Relaxed point defects in Na2Cd3Si3O10 (C2/c)

Each is one defect in a periodic cell, named by the atoms that it adds and removes. Nearby atoms may have rearranged, and its site needn't be the most stable one. Unless it was free, the lattice is the bulk crystal's, which may come from another functional.

B in place of one Si atom (BCd18Na12O60Si17, atomic moments summing to 0.9 μB), loosely relaxed in r2SCAN:
108
Lattice="-0.7724 0 10.9561 8.2623 -7.6633 0.0263 8.2623 7.6633 0.0263" pbc="T T T"
Cd 4.136 -3.832 0.024
Cd 12.361 -1.282 0.091
O 10.693 -4.832 0.371
Na 7.477 -3.764 0.376
O 2.415 -2.223 0.378
O 10.67 0.302 0.412
Na 7.469 1.347 0.406
Na 7.451 6.457 0.403
O 5.601 -2.578 1.147
Si 5.71 -0.967 1.118
Si 5.661 4.13 1.148
O 13.866 -0.022 1.206
Si 13.995 1.591 1.187
O 5.573 2.515 1.176
O 8.918 -2.481 1.681
O 0.64 0.099 1.65
O 8.901 2.668 1.698
O 12.703 -2.756 1.943
O 7.125 -0.548 1.896
O 4.507 -0.164 1.891
O 12.767 2.386 1.93
O 7.062 4.567 1.948
O 7.127 -5.635 1.972
Cd 10.641 -3.758 2.333
Cd 2.445 -1.021 2.276
Cd 10.713 1.474 2.309
Si 8.142 -6.682 2.801
Si 8.087 -1.607 2.75
Si 8.051 3.512 2.777
Cd 5.424 -3.626 3.244
Cd 13.728 -1.085 3.272
Cd 5.391 1.461 3.264
O 9.168 -5.658 3.604
O 3.365 -2.689 3.608
O 9.066 -0.545 3.578
O 9.01 4.573 3.629
O 11.67 -0.175 3.657
O 3.299 2.305 3.736
O 7.244 -2.456 3.831
O 7.219 2.63 3.842
O 15.543 0.111 3.885
O 2.278 0.122 4.322
B 2.155 1.555 4.332
O 10.551 -2.59 4.391
Si 10.452 -0.979 4.404
O 10.538 2.553 4.389
Si 10.427 4.165 4.41
O 5.444 -4.811 5.129
Na 8.703 -3.83 5.082
O 5.507 0.285 5.144
Na 8.665 1.328 5.145
O 5.468 5.38 5.125
Na 8.717 6.506 5.128
Cd 3.717 -1.205 5.452
Cd 11.993 1.277 5.525
Cd 3.744 3.791 5.472
O 2.091 2.142 5.675
Na 7.048 -6.451 5.851
Na 7.082 -1.367 5.853
O 10.273 -0.294 5.871
Na 7.101 3.774 5.852
O 10.285 4.855 5.877
Si 5.286 -4.128 6.597
O 5.18 -2.517 6.61
Si 13.559 -1.602 6.621
Si 5.326 0.969 6.609
O 5.225 2.581 6.631
O 13.457 0.009 6.657
O 8.524 -2.684 7.134
O 0.236 -0.084 7.132
O 8.515 2.458 7.171
O 6.681 -4.567 7.406
O 12.337 -2.414 7.355
O 4.099 0.183 7.359
O 6.707 0.534 7.435
O 12.344 2.73 7.394
O 6.69 5.643 7.421
Cd 2.054 1.076 7.693
Cd 10.308 -1.457 7.77
Cd 10.308 3.664 7.77
Si 7.68 -3.517 8.227
Si 7.673 6.71 8.245
Si 7.687 1.599 8.256
Cd 5.046 -1.469 8.699
Cd 5.055 3.656 8.719
Cd 13.309 1.103 8.754
O 2.994 2.729 9.038
O 8.653 -4.582 9.06
O 3.004 -2.383 9.099
O 11.276 0.169 9.14
O 8.669 0.54 9.084
O 8.658 5.651 9.07
O 6.863 -2.64 9.306
O 6.857 2.464 9.336
O 15.11 -0.092 9.352
O 10.15 -2.533 9.841
O 1.893 0.037 9.79
Si 10.055 -4.145 9.859
Si 1.793 -1.574 9.852
Si 10.064 0.972 9.894
O 10.163 2.585 9.868
Na 8.284 -6.451 10.621
O 5.119 -5.404 10.639
Na 8.291 -1.339 10.627
O 5.078 -0.294 10.599
Na 8.296 3.781 10.635
O 5.044 4.806 10.631
Cd 3.377 1.27 10.92

P in place of one Si atom (Cd18Na12O60PSi17, charge -1), loosely relaxed in r2SCAN:
108
Lattice="-0.7724 0 10.9561 8.2623 -7.6633 0.0263 8.2623 7.6633 0.0263" pbc="T T T"
Cd 4.148 1.286 0.04
Cd 12.355 3.841 0.056
Cd 12.257 -1.351 0.157
O 10.699 -4.835 0.382
Na 7.441 -3.79 0.384
O 2.4 -2.249 0.389
O 10.61 0.291 0.401
Na 7.477 1.349 0.385
Na 7.41 6.492 0.418
Si 5.692 -0.97 1.146
O 13.761 -0.043 1.134
Si 13.882 1.567 1.091
O 5.605 -2.582 1.154
O 5.622 2.505 1.208
Si 5.645 4.126 1.182
O 0.62 0.159 1.635
O 8.877 -2.436 1.656
O 8.887 2.693 1.679
O 7.022 -5.649 1.782
O 4.473 -0.183 1.903
O 12.692 2.377 1.891
O 12.68 -2.788 1.981
O 7.074 -0.51 1.969
O 7.053 4.598 1.972
Cd 2.386 -1.008 2.257
Cd 10.665 1.462 2.298
Cd 10.437 -3.955 2.427
Si 8.106 -6.537 2.733
Si 8.072 -1.593 2.763
Si 8.074 3.554 2.773
Cd 5.48 -3.681 3.217
Cd 13.756 -1.05 3.236
Cd 5.56 1.392 3.266
O 8.929 -5.336 3.39
O 3.421 -2.693 3.623
O 9.073 -0.535 3.577
O 11.678 -0.167 3.642
O 9.069 4.622 3.576
O 15.517 0.215 3.823
O 3.471 2.263 3.763
O 7.247 -2.445 3.85
O 7.291 2.68 3.875
O 2.156 0.05 4.301
O 10.562 -2.581 4.393
Si 10.462 -0.974 4.392
O 10.536 2.56 4.37
Si 10.457 4.175 4.396
P 2.908 1.294 4.921
O 5.467 -4.822 5.123
Na 8.727 -3.857 5.068
O 5.546 5.443 5.12
Na 8.642 6.522 5.1
O 5.725 0.213 5.153
Na 8.661 1.322 5.166
Cd 3.826 3.896 5.43
Cd 3.813 -1.279 5.475
Cd 12.026 1.279 5.483
Na 7.191 -6.384 5.811
O 10.22 -5.46 5.839
Na 7.149 -1.395 5.904
O 10.299 -0.29 5.864
Na 7.114 3.774 5.891
O 10.296 4.847 5.87
Si 5.314 -4.163 6.601
O 5.235 -2.555 6.638
Si 13.618 -1.559 6.621
O 13.519 0.051 6.646
Si 5.292 0.954 6.556
O 5.231 2.585 6.623
O 8.545 -2.715 7.158
O 0.272 -0.088 7.156
O 8.52 2.461 7.178
O 6.703 -4.612 7.411
O 12.391 -2.356 7.36
O 4.165 0.108 7.426
O 12.346 2.712 7.369
O 6.728 5.651 7.423
O 6.682 0.56 7.452
Cd 10.323 -1.474 7.758
Cd 2.112 1.051 7.769
Cd 10.321 3.655 7.77
Si 7.695 -3.559 8.234
Si 7.665 1.608 8.252
Si 7.698 6.716 8.256
Cd 5.093 -1.465 8.73
Cd 13.277 1.048 8.727
Cd 5.059 3.661 8.718
O 8.667 -4.62 9.072
O 3.012 -2.379 9.115
O 11.234 0.142 9.135
O 8.633 0.529 9.079
O 3.023 2.726 9.081
O 8.67 5.651 9.087
O 6.864 -2.695 9.314
O 6.864 2.492 9.342
O 15.115 -0.098 9.359
O 10.124 -2.547 9.827
Si 10.061 -4.159 9.872
Si 1.8 -1.581 9.872
O 1.903 0.03 9.851
Si 10.03 0.959 9.883
O 10.127 2.572 9.853
Na 8.277 -6.446 10.625
Na 8.258 -1.362 10.602
O 5.094 -0.291 10.636
O 13.214 2.249 10.57
Na 8.282 3.791 10.623
O 5.019 4.787 10.656
